Relaxed point defects in CuBSe2 (I-42d)

Each is one defect in a periodic cell, named by the atoms that it adds and removes. Nearby atoms may have rearranged, and its site needn't be the most stable one. Unless it was free, the lattice is the bulk crystal's, which may come from another functional.

Si in place of one Se atom (B12Cu12Se23Si, charge -2), loosely relaxed in r2SCAN:
48
Lattice="-7.9308 2.6436 -4.8357 -2.6436 7.9308 4.8357 2.6436 7.9308 -4.8357" pbc="T T T"
Cu -5.288 7.931 -7.269
Se -3.955 9.48 -6.054
Se -6.611 6.383 -6.049
Se -6.608 11.648 -6.03
B -5.282 10.55 -4.871
B -5.366 5.24 -4.788
Cu -7.933 7.924 -4.808
Cu -2.637 7.941 -4.811
Cu -7.911 13.227 -4.816
Cu -7.879 2.723 -4.722
Se -4.191 11.894 -3.664
Si -6.375 3.97 -3.631
Se -4.211 6.616 -3.631
Se 1.069 6.619 -3.649
Se -1.054 9.248 -3.62
Se -6.357 9.259 -3.612
Se -6.331 14.55 -3.635
B -5.357 2.696 -2.504
Cu -7.865 5.206 -2.518
Cu -2.674 5.272 -2.399
B -5.286 7.903 -2.428
B 0.007 7.918 -2.414
Cu -7.938 10.585 -2.395
Cu -2.647 10.564 -2.429
B -5.265 13.199 -2.445
Se -1.32 1.556 -1.22
Se -3.951 3.667 -1.206
Se -6.633 6.847 -1.232
Se -1.329 6.846 -1.204
Se -9.285 9.036 -1.178
Se -3.975 9.012 -1.196
Se -1.327 12.135 -1.203
Se -6.608 12.184 -1.232
Se -3.954 14.299 -1.214
Cu -5.259 5.278 -0.053
B -2.621 2.655 -0.017
B -2.652 7.936 -0.007
B -7.913 7.964 -0.02
Cu -5.336 10.585 -0.006
B -2.662 13.221 0
Se -3.716 6.6 1.204
Se -6.863 9.241 1.218
Se -1.583 9.264 1.215
Se -3.736 11.892 1.203
Se -1.554 3.957 1.255
B -2.628 5.276 2.406
Cu -5.29 7.933 2.405
B -2.659 10.589 2.432

Si in place of one Se atom (B12Cu12Se23Si), loosely relaxed in r2SCAN:
48
Lattice="-7.9308 2.6436 -4.8357 -2.6436 7.9308 4.8357 2.6436 7.9308 -4.8357" pbc="T T T"
Cu -5.283 10.774 -9.47
Cu -5.284 7.955 -7.263
Se -6.586 6.368 -6.057
Se -3.941 9.483 -6.035
Se -6.629 11.625 -6.009
B -5.267 5.228 -4.878
Cu -7.925 7.901 -4.815
Cu -2.615 7.94 -4.813
B -5.278 10.547 -4.849
B -0.004 10.597 -4.816
B -5.31 15.859 -4.849
Si -6.228 3.952 -3.643
Se -4.204 6.59 -3.642
Se 1.051 6.619 -3.625
Se -6.36 9.24 -3.623
Se -1.07 9.258 -3.596
Se -4.206 11.896 -3.648
Se -6.363 14.546 -3.639
Cu -7.923 5.064 -2.616
B -5.288 7.886 -2.462
B -5.279 13.215 -2.456
B -5.27 2.683 -2.392
Cu -2.654 5.286 -2.409
B -0.02 7.913 -2.4
Cu -7.94 10.573 -2.422
Cu -2.662 10.571 -2.413
B -0.032 13.251 -2.397
Se -6.666 6.79 -1.319
Se -6.576 12.142 -1.253
Se -1.343 1.589 -1.216
Se -3.945 3.717 -1.175
Se -1.328 6.832 -1.194
Se -3.979 8.977 -1.214
Se -1.339 12.149 -1.204
Se -3.967 14.312 -1.218
Se -9.284 9.077 -1.141
Cu -5.305 5.318 -0.021
B -2.652 7.926 -0.013
Cu -5.265 10.572 -0.02
Cu -0.007 10.584 0.007
B -2.661 13.229 -0.01
Se -3.735 6.619 1.204
Se -6.853 9.258 1.173
Se -1.584 9.258 1.207
Se -3.725 11.904 1.206
Se -1.573 3.98 1.254
Cu -5.298 7.947 2.419
B -2.64 10.596 2.417

Si in place of one Se atom (B12Cu12Se23Si, charge -1, atomic moments summing to 0.6 μB), loosely relaxed in r2SCAN:
48
Lattice="-7.9308 2.6436 -4.8357 -2.6436 7.9308 4.8357 2.6436 7.9308 -4.8357" pbc="T T T"
Cu -5.281 7.941 -7.268
Se -6.589 6.375 -6.055
Se -3.939 9.475 -6.041
Se -6.625 11.631 -6.009
B -5.275 10.545 -4.859
B -5.3 5.239 -4.832
Cu -7.914 7.911 -4.808
Cu -2.618 7.935 -4.81
Cu -7.924 13.228 -4.815
Cu -7.919 2.802 -4.679
Si -6.294 3.963 -3.631
Se -4.196 6.602 -3.633
Se 1.064 6.616 -3.634
Se -6.35 9.247 -3.612
Se -1.056 9.248 -3.61
Se -4.196 11.89 -3.65
Se -6.343 14.543 -3.636
Cu -7.93 5.114 -2.574
B -5.297 2.677 -2.453
Cu -2.655 5.27 -2.404
B -5.282 7.888 -2.439
B -0.005 7.909 -2.404
Cu -7.939 10.574 -2.404
Cu -2.646 10.562 -2.422
B -5.271 13.203 -2.446
B -0.001 13.229 -2.406
Cu -2.647 15.856 -2.418
Se -6.651 6.806 -1.281
Se -1.334 1.576 -1.226
Se -3.95 3.691 -1.196
Se -1.324 6.83 -1.196
Se -3.969 8.991 -1.203
Se -1.328 12.137 -1.203
Se -6.591 12.159 -1.235
Se -3.955 14.293 -1.209
Se -9.281 9.052 -1.149
B -2.634 2.658 -0.001
Cu -5.282 5.29 -0.035
B -7.923 7.936 -0.021
B -2.649 7.923 -0.007
Cu -5.306 10.567 -0.015
B -2.655 13.218 -0.002
Se -1.567 3.972 1.245
Se -3.723 6.602 1.207
Se -6.849 9.23 1.201
Se -1.581 9.254 1.215
Se -3.73 11.886 1.198
B -2.644 10.591 2.424
